Relaxed point defects in CsCON (Ima2)

Each is one defect in a periodic cell, named by the atoms that it adds and removes. Nearby atoms may have rearranged, and its site needn't be the most stable one. Unless it was free, the lattice is the bulk crystal's, which may come from another functional.

One N vacancy (C12Cs12N11O12, charge -3, atomic moments summing to 0.9 μB), loosely relaxed in r2SCAN:
47
Lattice="7.9951 0 6.5687 3.9976 9.747 3.2844 -3.9976 -3.249 9.8531" pbc="T T T"
Cs -0.026 -0.034 0.664
C 2.282 -0.085 2.947
Cs 3.915 2.958 3.342
O 2.554 -0.475 4.181
O 2.113 5.618 4.187
N 6.067 4.247 5.535
N 2.043 2.635 5.817
Cs 0.131 0.044 6.065
C 6.08 3.421 6.395
Cs 7.885 6.779 6.535
Cs 4.006 7.108 6.583
Cs 4.052 -0.003 6.688
C 1.996 3.451 6.684
O 6.086 2.562 7.269
O 1.947 4.289 7.575
N 1.664 0.778 8.86
N 5.936 5.585 8.933
N 10.038 7.273 8.994
N -2.08 -0.9 9.073
N 2.063 7.151 9.158
N 5.482 -0.564 9.259
C 1.723 -0.044 9.721
Cs 4.049 2.881 9.764
Cs -0.062 3.225 9.824
C 5.96 6.409 9.797
C -2.055 -0.037 9.895
Cs 7.916 2.913 9.943
C 10.073 6.46 9.867
C 6.308 0.125 9.965
C 2.072 6.29 9.982
O 1.749 -0.895 10.602
O -2.031 0.85 10.743
O 5.985 7.261 10.677
O 2.078 5.402 10.825
O 5.877 1.029 10.943
N 1.813 2.114 12.086
N 5.963 4.121 12.285
Cs 4.123 -0.102 12.917
C 1.89 2.978 12.905
C 5.963 3.286 13.137
Cs 8.048 6.686 13.074
Cs 3.873 6.4 13.242
O 1.969 3.869 13.736
O 2.088 -2.389 14.034
O 5.964 2.443 14.027
N 6.182 5.705 15.56
C 6.126 6.517 16.432

One N vacancy (C12Cs12N11O12, charge +1), relaxed in r2SCAN:
47
Lattice="7.9951 0 6.5687 3.9976 9.747 3.2844 -3.9976 -3.249 9.8531" pbc="T T T"
C 1.995 0.199 3.097
O 1.95 5.638 4.154
N 1.987 2.26 5.542
N 6.03 4.014 5.714
C 1.969 3.092 6.399
Cs 3.944 6.35 6.543
C 6.049 3.201 6.586
Cs -0.06 -0.001 6.703
Cs 4.045 0.027 6.731
O 6.004 9.134 7.177
O 1.953 3.948 7.273
O 6.07 2.363 7.48
N 5.972 5.769 8.927
N 6.179 -0.823 9.015
N 2.02 7.315 8.982
N 9.909 7.302 8.968
N -2.024 -0.941 9.132
N 1.974 0.828 9.05
C 2.019 6.477 9.83
C 9.927 6.484 9.836
C 5.992 6.586 9.795
C 1.963 -0.006 9.903
C 6.14 0.007 9.871
Cs 3.988 3.228 9.852
Cs -0.003 3.269 9.855
Cs 7.923 3.368 9.872
C -1.998 -0.089 9.968
O 6.1 0.865 10.745
O 2.017 5.61 10.697
O 6.013 7.431 10.684
O 1.953 -0.867 10.774
O -1.971 0.787 10.824
N 6.012 4.062 12.268
N 2.026 2.565 12.381
Cs 4.062 6.439 13.008
Cs 4.01 -0.012 13.127
C 6.015 3.234 13.126
Cs 0.067 0.133 13.163
C 2.02 3.388 13.243
Cs 7.996 6.522 13.171
O 1.89 -2.392 13.981
O 6.018 2.379 14.004
O 2.011 4.24 14.128
N 5.861 5.666 15.533
Cs 4.051 3.117 16.377
C 5.874 6.497 16.39
Cs 7.934 6.419 19.54

One N vacancy (C12Cs12N11O12, charge -1, atomic moments summing to 0.8 μB), loosely relaxed in r2SCAN:
47
Lattice="7.9951 0 6.5687 3.9976 9.747 3.2844 -3.9976 -3.249 9.8531" pbc="T T T"
Cs 0.112 -0.06 0.47
C 1.69 -0.175 3.158
Cs 3.982 3.13 3.321
O 2.033 5.641 4.153
N 6.03 4.123 5.699
N 2.069 2.599 5.754
Cs 0.12 0.033 6.266
Cs 4.032 0.042 6.447
C 6.045 3.309 6.57
C 2.009 3.4 6.634
Cs 4.068 6.73 6.56
Cs 7.911 6.733 6.562
O 6.057 2.465 7.459
O 1.945 4.228 7.536
O 6.233 9.096 7.508
N 1.965 0.799 8.885
N 5.703 -0.8 9.032
N 5.999 5.635 8.979
N 2.028 7.327 9.02
N 10.032 7.338 8.998
N -2.046 -0.869 9.128
C 1.96 -0.028 9.744
Cs 3.979 3.241 9.771
C 5.992 6.474 9.828
C 10.028 6.502 9.848
C 5.763 0.031 9.884
Cs -0.036 3.209 9.855
Cs 8.019 3.152 9.915
C 2.034 6.479 9.859
C -2.023 -0.012 9.957
O 1.953 -0.883 10.622
O 2.043 5.605 10.717
O 5.986 7.332 10.701
O -1.999 0.875 10.805
O 5.799 0.893 10.754
N 1.977 2.185 12.113
N 5.947 4.039 12.259
C 2.066 3.049 12.932
C 5.972 3.217 13.124
Cs 7.976 6.475 13.101
Cs 4.052 -0.063 13.223
Cs 3.974 6.455 13.191
O 2.155 3.936 13.767
O 2.055 -2.365 13.963
O 6.002 2.37 14.007
N 6.105 5.674 15.54
C 6.079 6.514 16.387

One N vacancy (C12Cs12N11O12, charge -2, atomic moments summing to 0.4 μB), loosely relaxed in r2SCAN:
47
Lattice="7.9951 0 6.5687 3.9976 9.747 3.2844 -3.9976 -3.249 9.8531" pbc="T T T"
Cs 0.045 -0.059 0.604
C 1.917 -0.117 3.067
Cs 3.949 3.057 3.328
O 2.45 -0.442 4.182
O 2.061 5.627 4.176
N 6.091 4.189 5.576
N 2.071 2.605 5.782
Cs 0.102 0.005 6.178
C 6.077 3.366 6.437
Cs 4.068 0.025 6.638
Cs 7.871 6.751 6.556
Cs 3.991 6.878 6.554
C 2.001 3.408 6.659
O 6.061 2.513 7.316
O 1.931 4.236 7.558
N 1.766 0.797 8.896
N 5.926 5.62 8.946
N 9.992 7.279 8.982
N -2.026 -0.876 9.053
N 2.012 7.174 9.103
N 5.601 -0.657 9.155
C 1.795 -0.026 9.755
Cs 4.06 2.974 9.765
Cs -0.06 3.251 9.841
C 5.962 6.431 9.819
C -2.018 -0.021 9.882
C 6.254 0.075 9.942
Cs 7.965 3.025 9.926
C 2.057 6.327 9.939
C 10.023 6.467 9.853
O 1.808 -0.879 10.635
O -2.012 0.861 10.737
O 5.997 7.271 10.71
O 2.1 5.451 10.794
O 5.936 0.969 10.873
N 1.892 2.164 12.095
N 5.936 4.096 12.272
C 1.994 3.02 12.918
Cs 4.115 -0.069 13.006
C 5.948 3.277 13.139
Cs 8.021 6.636 13.112
Cs 3.933 6.429 13.205
O 2.095 3.902 13.757
O 2.049 -2.354 14
O 5.96 2.44 14.033
N 6.062 5.706 15.555
C 6.05 6.534 16.414

One interstitial O atom (C12Cs12N12O13, charge -2), loosely relaxed in r2SCAN:
49
Lattice="7.9951 0 6.5687 3.9976 9.747 3.2844 -3.9976 -3.249 9.8531" pbc="T T T"
N 1.974 0.637 2.535
C 1.985 -0.165 3.415
O 1.998 5.685 4.175
N 5.523 4.087 5.647
N 2.001 2.385 5.666
Cs 4.009 -0.051 6.518
C 2.025 3.221 6.514
C 5.558 3.269 6.512
Cs 3.967 6.588 6.541
Cs 8.033 6.131 6.624
Cs -0.035 -0.057 6.786
O 5.564 2.421 7.395
O 2.04 4.084 7.387
O 5.993 8.749 7.597
N 5.952 -0.805 9.017
N 2.251 0.766 9.025
N 5.872 5.676 8.991
N 1.98 7.243 8.995
N 9.995 7.353 8.993
N -1.533 -0.748 9.16
Cs 8.056 3.25 9.594
C 2.226 -0.063 9.88
C -2.265 0 9.931
C 5.963 0.024 9.875
Cs -0.041 2.972 9.861
Cs 3.986 3.254 9.915
C 1.986 6.427 9.865
C 5.98 6.481 9.863
C 9.996 6.529 9.854
O 5.98 0.88 10.749
O 1.991 5.578 10.746
O 2.216 -0.918 10.756
O -1.79 0.923 10.808
O 6.089 7.314 10.753
N 6.061 4.139 12.173
N 2.065 2.407 12.309
Cs -0.04 -0.076 12.867
C 6.024 3.305 13.024
C 2.035 3.239 13.163
Cs 8.025 6.442 13.157
Cs 3.968 6.614 13.163
Cs 4.071 -0.065 13.6
O 5.988 2.445 13.894
O 1.974 -2.495 13.966
O 2.009 4.097 14.036
N 6.076 5.546 15.54
Cs 4.092 -2.94 16.413
C 6.026 6.383 16.387
O 4.369 -0.056 16.498

One interstitial O atom (C12Cs12N12O13, charge -1, atomic moments summing to 0.7 μB), loosely relaxed in r2SCAN:
49
Lattice="7.9951 0 6.5687 3.9976 9.747 3.2844 -3.9976 -3.249 9.8531" pbc="T T T"
N 1.982 0.672 2.477
C 1.997 -0.134 3.354
O 1.989 5.658 4.161
N 1.976 2.39 5.664
N 5.589 4.082 5.665
Cs 3.998 -0.053 6.533
C 2.002 3.225 6.515
C 5.613 3.26 6.527
Cs 0.031 0.005 6.595
Cs 8 0.149 6.605
Cs 7.999 6.219 6.605
Cs 3.968 6.552 6.57
O 5.622 2.411 7.408
O 2.022 4.085 7.389
O 6.008 8.777 7.534
N 5.972 -0.8 9.011
N 2.143 0.761 9.017
N 5.901 5.67 8.997
N 10.003 7.336 8.988
N -1.512 -0.736 9.134
N 1.975 7.31 9.057
Cs 8.004 3.238 9.66
C 9.995 6.509 9.848
C 2.138 -0.063 9.878
C -2.253 0.01 9.927
C 5.979 0.024 9.874
Cs 0.011 3.113 9.866
Cs 3.975 3.251 9.899
C 1.985 6.482 9.916
C 5.979 6.481 9.868
O -1.735 0.885 10.747
O 2.138 -0.914 10.759
O 5.992 0.875 10.753
O 1.993 5.63 10.797
O 6.058 7.32 10.756
N 6.058 4.096 12.211
N 2.059 2.397 12.318
Cs -0.022 -0.069 13.007
C 6.027 3.261 13.061
C 2.03 3.232 13.169
Cs 4.046 6.449 13.212
Cs 8.025 6.458 13.155
Cs 3.988 -0.016 13.436
O 5.996 2.4 13.931
O 1.995 -2.478 13.981
O 2.007 4.095 14.039
N 6.055 5.56 15.557
O 4.439 -0.11 16.449
C 6.025 6.4 16.403

One interstitial N atom (C12Cs12N13O12, charge +1), loosely relaxed in r2SCAN:
49
Lattice="7.9951 0 6.5687 3.9976 9.747 3.2844 -3.9976 -3.249 9.8531" pbc="T T T"
N 0.978 0.845 2.493
N 0.625 0.19 3.319
Cs 4.038 3.378 3.324
O 1.983 5.703 4.161
N 1.93 2.344 5.549
N 5.952 3.966 5.736
C 7.49 9.547 6.331
C 1.942 3.165 6.418
Cs 3.934 6.437 6.523
Cs -0.087 0.024 6.648
C 6.031 3.182 6.631
Cs 4.019 0.156 6.881
O 1.958 4.01 7.304
O 7.229 9.067 7.333
O 6.115 2.375 7.549
N 5.899 5.887 8.882
N 9.817 7.309 8.929
N 5.966 -0.833 9.024
N 1.985 7.363 8.955
N -2.094 -0.933 9.058
N 1.899 0.82 9.086
Cs 3.922 3.281 9.842
C 1.981 6.509 9.787
C 9.899 6.523 9.821
C 5.955 6.686 9.766
C -2.035 -0.138 9.945
C 1.912 -0.026 9.926
C 5.893 0.016 9.858
Cs -0.007 3.209 9.866
Cs 7.826 3.648 9.94
O 1.976 5.628 10.64
O 5.849 0.899 10.705
O 6.012 7.505 10.675
O 1.926 -0.897 10.787
O -1.977 0.685 10.852
N 5.9 4.09 12.269
N 1.968 2.615 12.408
Cs 4.038 6.492 12.93
Cs 3.974 0.046 13.104
C 5.968 3.25 13.111
Cs 7.988 6.514 13.141
C 2.009 3.427 13.281
O 2.105 -2.364 13.801
O 6.037 2.381 13.971
O 2.045 4.268 14.175
N 6.093 5.563 15.495
Cs 4.095 2.888 16.327
C 6.121 6.463 16.278
Cs 7.869 6.364 19.403

One interstitial N atom (C12Cs12N13O12, charge -1), relaxed in r2SCAN:
49
Lattice="7.9951 0 6.5687 3.9976 9.747 3.2844 -3.9976 -3.249 9.8531" pbc="T T T"
N 2.104 0.712 2.437
C 2.074 -0.098 3.309
O 1.934 5.758 4.254
N 2.031 2.405 5.677
N 5.827 4.075 5.674
Cs 0.049 -0.025 6.479
Cs 4.038 0.011 6.546
C 2.012 3.233 6.535
C 5.838 3.261 6.544
Cs 3.993 6.523 6.537
Cs 8.044 0.139 6.625
Cs 8.046 6.365 6.683
O 5.836 2.416 7.432
O 1.991 4.088 7.412
O 6.038 8.811 7.488
N -1.697 -1.093 8.692
N 1.997 7.259 8.943
N 6.011 -0.77 9.026
N 2.05 0.78 8.976
N 5.838 5.696 9.025
N 10.117 7.468 9.125
C -2.16 -0.344 9.517
C 2.062 -0.041 9.84
Cs 3.95 3.259 9.849
Cs 8.023 3.289 9.779
C 1.967 6.445 9.814
C 5.946 0.038 9.9
Cs -0.087 3.096 9.934
C 5.978 6.518 9.876
C 10.022 6.618 9.956
O 2.078 -0.887 10.726
O 1.935 5.599 10.699
O 6.122 7.37 10.745
O 5.883 0.873 10.794
O -2.036 1.252 11.173
N 2.072 2.413 12.296
N 5.992 4.081 12.252
Cs -0.073 0.024 13.011
C 6.031 3.233 13.09
C 2.015 3.261 13.133
Cs 4.045 6.427 13.144
Cs 8.004 6.475 13.183
Cs 4.008 0.008 13.261
O 6.071 2.36 13.946
O 2.075 -2.401 13.994
O 1.96 4.136 13.988
N 5.997 5.613 15.594
C 6.036 6.465 16.427
N 5.171 0.374 16.895

One interstitial N atom (C12Cs12N13O12, charge -3), loosely relaxed in r2SCAN:
49
Lattice="7.9951 0 6.5687 3.9976 9.747 3.2844 -3.9976 -3.249 9.8531" pbc="T T T"
N 2.02 0.585 2.566
C 2.005 -0.194 3.465
O 2.021 5.721 4.192
N 5.388 4.096 5.622
N 2.02 2.367 5.685
Cs 4.037 -0.023 6.507
C 2.031 3.223 6.512
C 5.462 3.298 6.504
Cs 3.975 6.63 6.513
Cs 8.017 6.101 6.676
Cs -0.056 -0.052 6.831
O 5.462 2.467 7.403
O 2.032 4.105 7.366
O 5.982 8.742 7.667
N 5.899 -0.81 9.034
N 2.297 0.783 9.01
N 5.742 5.737 9.027
N 1.999 7.251 8.968
N 9.989 7.39 9.011
N -1.457 -0.621 9.231
Cs 8.053 3.305 9.561
C 2.244 -0.069 9.842
Cs -0.09 2.875 9.846
C 2.013 6.445 9.847
C 5.97 0.056 9.853
Cs 3.965 3.272 9.918
C 5.942 6.53 9.891
C 10.004 6.562 9.868
C -2.348 0.06 9.976
O 2.215 -0.944 10.696
O 6.048 0.946 10.686
O 2.027 5.603 10.735
O 6.146 7.354 10.774
O -1.834 1.007 10.909
N 5.978 4.215 12.165
N 2.049 2.424 12.283
Cs -0.06 -0.085 12.794
C 6 3.37 13.006
C 2.058 3.229 13.162
Cs 8.036 6.438 13.154
Cs 3.948 6.688 13.159
Cs 4.092 -0.027 13.691
O 1.937 -2.485 13.938
O 6.024 2.501 13.864
O 2.074 4.059 14.061
N 6.178 5.551 15.534
Cs 4.138 -2.849 16.416
C 6.06 6.39 16.371
N 4.309 -0.037 16.497

One interstitial N atom (C12Cs12N13O12, charge -2, atomic moments summing to 0.7 μB), relaxed in r2SCAN:
49
Lattice="7.9951 0 6.5687 3.9976 9.747 3.2844 -3.9976 -3.249 9.8531" pbc="T T T"
N 2.02 0.617 2.542
C 2.01 -0.177 3.428
O 1.991 5.693 4.173
N 5.471 4.11 5.648
N 1.97 2.392 5.669
Cs 4.011 -0.024 6.521
C 1.997 3.238 6.508
C 5.511 3.3 6.521
Cs 8.032 6.154 6.616
Cs 3.956 6.607 6.553
Cs -0.028 -0.014 6.73
O 5.507 2.464 7.414
O 2.015 4.109 7.372
O 5.994 8.744 7.618
N 5.924 -0.789 9.026
N 2.21 0.796 9.016
N 5.828 5.702 9.004
N 1.975 7.302 9.015
N 9.994 7.374 9.005
N -1.493 -0.687 9.163
Cs 8.044 3.253 9.596
C 2.181 -0.042 9.862
C 5.968 0.055 9.868
Cs -0.038 3.03 9.87
Cs 3.959 3.284 9.92
C 1.993 6.488 9.886
C 5.969 6.507 9.87
C 9.992 6.542 9.858
C -2.264 0.048 9.958
O 2.166 -0.906 10.729
O 6.02 0.926 10.726
O -1.763 0.967 10.827
O 2.01 5.642 10.771
O 6.113 7.342 10.755
N 6.007 4.183 12.18
N 2.041 2.424 12.311
Cs -0.051 -0.068 12.901
C 6.018 3.343 13.025
C 2.042 3.244 13.177
Cs 8.019 6.471 13.157
Cs 3.983 6.599 13.193
Cs 4.053 -0.002 13.545
O 6.031 2.477 13.889
O 1.966 -2.473 13.966
O 2.051 4.09 14.062
N 6.11 5.567 15.547
C 6.039 6.405 16.391
Cs 4.079 -3.013 16.456
N 4.412 -0.114 16.453

One interstitial Cs atom (C12Cs13N12O12, charge +1), loosely relaxed in r2SCAN:
49
Lattice="7.9951 0 6.5687 3.9976 9.747 3.2844 -3.9976 -3.249 9.8531" pbc="T T T"
N 1.871 0.836 2.396
C 1.942 -0.002 3.242
Cs 3.91 3.229 3.217
O 2.031 5.718 4.359
N 5.917 4.216 5.481
N 2.154 2.28 5.882
C 5.373 3.476 6.242
Cs 4.004 -0.17 6.524
Cs 0.088 -0.114 6.542
Cs 4.059 6.567 6.594
C 2.13 3.174 6.671
O 4.892 2.707 7.058
O 2.052 4.12 7.444
O 6.02 8.879 7.387
Cs 7.694 2.548 7.782
N -1.986 -0.972 8.823
N 6.256 -0.611 8.805
N 9.962 7.088 8.938
N 2.05 7.413 8.895
N 1.979 0.712 8.978
N 6.285 5.33 8.961
C -1.761 -0.09 9.595
C 6.266 0.199 9.681
Cs 0.062 3.229 9.73
C 2.134 6.556 9.721
C 6.178 6.212 9.76
C 1.974 -0.05 9.893
Cs 3.926 3.187 9.919
C 9.99 6.413 9.918
O -1.615 0.789 10.433
O 6.285 1.058 10.556
O 2.224 5.675 10.562
O 6.083 7.103 10.592
O 1.977 -0.848 10.826
Cs 7.938 3.623 11.115
N 1.859 2.451 12.245
N 5.458 3.979 12.599
Cs 0.17 5.883 12.752
Cs 3.984 0.043 13.069
C 2.047 3.205 13.148
Cs 4.028 6.572 13.233
Cs 8.041 6.789 13.248
C 5.692 3.111 13.38
O 2.093 -2.342 14.139
O 2.212 4.01 14.058
O 5.951 2.209 14.166
N 6.15 5.767 15.644
Cs 4.054 3.323 16.414
C 6.118 6.575 16.521

One interstitial C atom (C13Cs12N12O12, charge +2), loosely relaxed in r2SCAN:
49
Lattice="7.9951 0 6.5687 3.9976 9.747 3.2844 -3.9976 -3.249 9.8531" pbc="T T T"
C 1.521 1.414 1.71
N 2.291 0.721 2.587
C 2.111 -0.091 3.475
Cs 4.27 3.438 3.619
O 1.989 5.545 4.265
N 1.945 2.262 5.446
N 6.704 3.709 5.705
C 1.921 3.121 6.278
Cs -0.074 0.163 6.56
C 6.267 3.031 6.585
Cs 3.85 6.445 6.597
Cs 3.897 -0.004 6.848
O 1.905 4.001 7.126
O 5.824 2.327 7.482
O 6.1 8.867 7.624
N 9.913 6.872 8.812
N 5.848 5.811 8.863
N 6.059 -0.838 8.996
N 1.967 7.51 9.045
N 1.803 0.895 9.052
O -1.752 0.821 9.292
Cs 11.593 9.428 9.554
Cs 3.883 3.325 9.748
Cs 0.035 3.477 9.688
C 5.856 6.615 9.744
C 6.107 0.062 9.779
Cs 7.757 3.555 9.828
C 9.95 6.225 9.815
C 1.76 0.048 9.892
C 1.954 6.668 9.891
C -1.823 -0.056 10.063
O 6.147 0.981 10.588
O 5.864 7.447 10.644
O 1.719 -0.824 10.753
O 1.939 5.803 10.76
N -1.692 -0.94 10.892
N 5.979 4.185 12.102
N 1.978 2.717 12.374
Cs 3.977 0.208 12.729
C 5.967 3.342 12.946
Cs 4.113 6.331 12.944
Cs 7.948 6.582 13.143
C 1.931 3.518 13.256
O 5.952 2.479 13.808
O 1.576 -2.524 14.017
O 1.879 4.35 14.161
N 5.849 5.679 15.46
Cs 3.982 3.185 16.248
C 5.712 6.445 16.366

One interstitial C atom (C13Cs12N12O12, charge +1, atomic moments summing to 0.6 μB), loosely relaxed in r2SCAN:
49
Lattice="7.9951 0 6.5687 3.9976 9.747 3.2844 -3.9976 -3.249 9.8531" pbc="T T T"
C 1.489 1.309 1.582
N 2.231 0.739 2.624
C 2.162 -0.116 3.458
Cs 4.134 3.353 3.533
O 2.009 5.582 4.291
N 1.951 2.416 5.646
N 6.425 3.847 5.694
Cs -0.025 0.172 6.531
C 1.95 3.279 6.469
C 6.09 3.117 6.577
Cs 3.943 6.511 6.593
Cs 3.889 -0.031 6.749
O 1.954 4.169 7.311
O 5.747 2.363 7.475
O 6.17 8.792 7.603
N 9.872 6.911 8.846
N 5.885 5.758 8.905
N 6 -0.83 8.984
N 1.868 0.846 9.025
N 1.985 7.493 9.056
O -1.692 0.826 9.237
Cs 0.02 3.38 9.69
C 6.044 0.058 9.779
Cs 3.902 3.305 9.784
Cs 7.84 3.453 9.809
C 9.94 6.263 9.845
C 5.868 6.57 9.777
C 1.856 0.019 9.885
C 1.975 6.628 9.876
C -1.764 -0.034 10.067
O 6.079 0.965 10.602
O 1.964 5.74 10.721
O 5.851 7.413 10.667
O 1.849 -0.835 10.763
N -1.744 -0.876 10.92
N 5.95 4.27 12.069
N 1.926 2.574 12.273
Cs 3.975 0.158 12.887
C 5.949 3.409 12.895
Cs 4.029 6.403 13.035
Cs 7.954 6.596 13.119
C 1.902 3.376 13.156
O 5.947 2.526 13.737
O 1.655 -2.495 13.968
O 1.873 4.205 14.06
N 5.928 5.674 15.443
Cs 4.003 3.175 16.241
C 5.789 6.454 16.334
Cs 7.656 6.205 19.421

O in place of one N atom (C12Cs12N11O13, charge +1), relaxed in r2SCAN:
48
Lattice="7.9951 0 6.5687 3.9976 9.747 3.2844 -3.9976 -3.249 9.8531" pbc="T T T"
O 2.012 0.85 2.482
C 2.003 0.05 3.333
O 1.955 5.653 4.157
N 1.994 2.184 5.448
N 6.035 4.023 5.709
C 1.977 3.017 6.306
Cs 3.947 6.335 6.549
C 6.045 3.207 6.579
Cs -0.066 -0.01 6.709
Cs 4.057 0.013 6.749
O 1.963 3.873 7.179
O 5.994 8.969 7.442
O 6.057 2.367 7.471
N 5.954 5.758 8.933
N 6.214 -0.819 9.007
N 1.972 0.834 9.047
N 2.007 7.313 8.965
N 9.921 7.304 8.96
N -2.032 -0.916 9.092
Cs 3.987 3.226 9.849
Cs -0.002 3.278 9.835
Cs 7.916 3.399 9.843
C 2.01 6.475 9.813
C 9.936 6.492 9.834
C 5.987 6.581 9.795
C -2.002 -0.07 9.934
C 1.97 -0.001 9.899
C 6.169 0.013 9.863
O 6.124 0.872 10.735
O 2.012 5.607 10.679
O 6.021 7.43 10.678
O 1.969 -0.862 10.771
O -1.971 0.8 10.796
N 6.015 4.067 12.265
N 2.037 2.628 12.409
Cs 4.06 6.464 12.982
Cs 4.012 0.01 13.121
Cs 0.085 0.188 13.135
C 6.017 3.24 13.124
Cs 7.996 6.514 13.163
C 2.028 3.454 13.269
O 1.856 -2.369 13.962
O 6.019 2.387 14.003
O 2.016 4.309 14.151
N 5.831 5.679 15.523
Cs 4.042 3.12 16.382
C 5.843 6.516 16.374
Cs 7.933 6.451 19.508

O in place of one Cs atom (C12Cs11N12O13, charge +1), loosely relaxed in r2SCAN:
48
Lattice="7.9951 0 6.5687 3.9976 9.747 3.2844 -3.9976 -3.249 9.8531" pbc="T T T"
N 2.083 0.757 2.578
N 3.584 8.413 3.061
Cs 3.895 3.28 3.215
C 1.931 -0.122 3.366
O 2.493 6.342 3.48
C 2.716 7.45 3.912
N 1.785 2.528 5.695
N 5.824 4.007 5.705
Cs 3.747 0.2 6.422
Cs -0.079 -0.036 6.638
C 5.745 3.211 6.591
C 1.799 3.292 6.611
Cs 4.011 6.194 7.036
O 5.649 2.406 7.503
O 1.816 4.087 7.544
O 5.777 8.719 7.47
C 6.565 -0.556 8.668
N 1.8 7.406 8.942
N 2.005 0.789 9.029
N -1.859 -0.675 9.062
N 6.161 5.668 9.132
O 6.584 0.379 9.371
Cs 7.969 3.177 9.696
C 1.928 6.516 9.729
C 1.925 -0.052 9.873
C -1.989 0.153 9.905
C 6.133 6.541 9.945
Cs -0.016 3.211 9.965
Cs 3.951 3.197 9.978
O 11.587 9.509 10.144
O 2.084 5.594 10.514
O 1.846 -0.912 10.74
O 6.103 7.443 10.774
N 10.236 8.004 11.63
N 5.924 3.973 12.29
N 2.139 2.407 12.463
Cs 3.617 6.438 13.135
C 5.935 3.148 13.152
C 1.724 3.192 13.255
Cs 7.675 6.381 13.326
Cs 3.872 -0.212 13.424
O 1.672 -2.367 13.954
O 5.948 2.292 14.03
O 1.301 4.005 14.075
N 5.846 5.47 15.767
Cs 3.822 3.145 16.219
C 5.76 6.416 16.492
O 5.872 1.017 17.34

O in place of one Cs atom (C12Cs11N12O13, charge -1), loosely relaxed in r2SCAN:
48
Lattice="7.9951 0 6.5687 3.9976 9.747 3.2844 -3.9976 -3.249 9.8531" pbc="T T T"
O 1.006 0.127 2.198
N 2.417 1.008 2.569
C 1.95 -0.027 3.18
O 1.926 5.598 4.213
N 6.026 4.077 5.621
N 2.021 2.461 5.652
Cs 3.939 6.672 6.399
Cs 0.096 0.025 6.491
Cs 4.197 0.012 6.503
C 1.983 3.298 6.501
C 5.925 3.31 6.529
O 1.945 4.162 7.368
O 6.068 8.894 7.369
O 5.821 2.52 7.454
N -1.772 -0.674 8.902
N 1.943 0.84 8.946
N 5.906 5.647 8.897
N 9.804 7.159 8.94
N 2.04 7.341 8.892
N 5.601 -0.883 9.122
Cs 7.977 3.105 9.72
C 2.08 6.454 9.688
C 1.95 0.001 9.793
C -1.895 0.085 9.81
Cs 3.965 3.181 9.792
C 5.927 6.472 9.758
C 5.818 -0.027 9.919
Cs -0.033 3.332 9.885
C 9.861 6.396 9.851
O 2.119 5.541 10.501
O 5.947 7.324 10.638
O 1.955 -0.861 10.663
O -2.02 0.876 10.74
O 6.034 0.856 10.744
N 2.062 2.386 12.168
N 5.936 4.008 12.172
Cs 3.726 6.44 13.019
Cs 0.053 0.239 13.119
C 2.139 3.136 13.093
C 5.962 3.207 13.055
Cs 7.83 6.43 13.08
Cs 4.037 -0.136 13.163
O 1.736 -2.297 13.724
O 5.995 2.38 13.958
O 2.216 3.905 14.037
N 5.884 5.607 15.455
C 5.81 6.517 16.223
Cs 3.988 3.17 16.406

O in place of one Cs atom (C12Cs11N12O13, charge -3), loosely relaxed in r2SCAN:
48
Lattice="7.9951 0 6.5687 3.9976 9.747 3.2844 -3.9976 -3.249 9.8531" pbc="T T T"
N 1.883 0.979 2.687
Cs 3.93 3.45 3.233
C 1.956 0.011 3.376
O 1.914 5.572 4.486
N 5.889 4.009 5.676
N 2.046 2.633 5.772
Cs 5.63 0.078 6.354
Cs 0.338 0.158 6.593
C 1.953 3.447 6.636
Cs 3.971 6.476 6.581
C 5.947 3.375 6.684
O 6.024 8.76 7.366
O 1.864 4.297 7.514
O 6.01 2.709 7.702
N 6.002 5.628 8.897
N -1.517 -0.324 8.961
N 2.43 7.491 9.001
N 1.946 0.847 9.127
N 9.552 6.896 9.071
N 5.835 -1.022 9.268
C 2.644 6.481 9.595
C 5.947 6.438 9.771
C -1.761 0.338 9.913
Cs 8.028 3.311 9.887
C 6.099 -0.124 10.002
C 2.006 0.028 9.987
Cs 4.083 2.845 10.001
C 9.732 6.261 10.055
O 2.898 5.441 10.173
Cs 0.035 4.137 10.311
O 5.891 7.266 10.665
O 6.361 0.81 10.75
O 2.075 -0.809 10.88
O -2.02 1.028 10.893
N 6.127 3.927 12.197
N 1.993 2.445 12.292
Cs 2.487 6.506 12.961
C 5.995 3.152 13.094
Cs 7.673 6.522 13.107
C 1.981 3.123 13.27
O 1.095 -2.372 13.355
Cs 4.001 -0.897 13.617
O 5.865 2.346 14
O 1.96 3.827 14.267
N 5.642 5.504 15.227
C 5.376 6.432 15.926
Cs 3.997 3.12 16.361
O 8.08 6.481 18.229

O in place of one Cs atom (C12Cs11N12O13, charge -2, atomic moments summing to 0.7 μB), loosely relaxed in r2SCAN:
48
Lattice="7.9951 0 6.5687 3.9976 9.747 3.2844 -3.9976 -3.249 9.8531" pbc="T T T"
N 2.843 0.516 2.786
O 0.649 0.147 3.228
C 1.902 -0.125 3.447
O 1.961 5.582 4.146
N 6.001 4.184 5.586
N 1.956 2.563 5.66
Cs 0.089 -0.006 6.289
Cs 4.155 0.052 6.318
Cs 3.968 6.945 6.363
C 1.952 3.367 6.539
C 5.898 3.392 6.472
O 5.789 2.573 7.371
O 1.944 4.2 7.438
O 6.224 8.704 7.612
N -1.785 -0.671 8.855
N 1.955 0.849 8.858
N 5.98 5.588 8.906
N 9.898 7.177 8.9
N 1.91 7.349 8.862
N 5.458 -0.821 9.023
C 1.961 0.004 9.7
Cs 7.976 2.982 9.698
Cs 3.948 3.25 9.729
C 2.004 6.484 9.678
C 5.598 0.022 9.848
C -1.889 0.063 9.785
Cs -0.025 3.258 9.85
C 5.948 6.422 9.757
C 9.925 6.395 9.796
O 2.101 5.593 10.508
O 1.961 -0.863 10.565
O 5.912 7.274 10.636
O -1.993 0.829 10.739
O 5.722 0.897 10.699
N 2.009 2.341 12.118
N 5.879 4.012 12.165
C 2.082 3.148 12.994
Cs 7.877 6.406 12.989
Cs 0.009 0.041 13.116
C 5.949 3.217 13.05
Cs 3.809 6.486 13.078
Cs 4.034 -0.049 13.16
O 2.042 -2.314 13.733
O 2.161 3.976 13.886
O 6.024 2.394 13.954
N 6.111 5.608 15.438
C 6.069 6.508 16.22
Cs 3.951 3.345 16.375
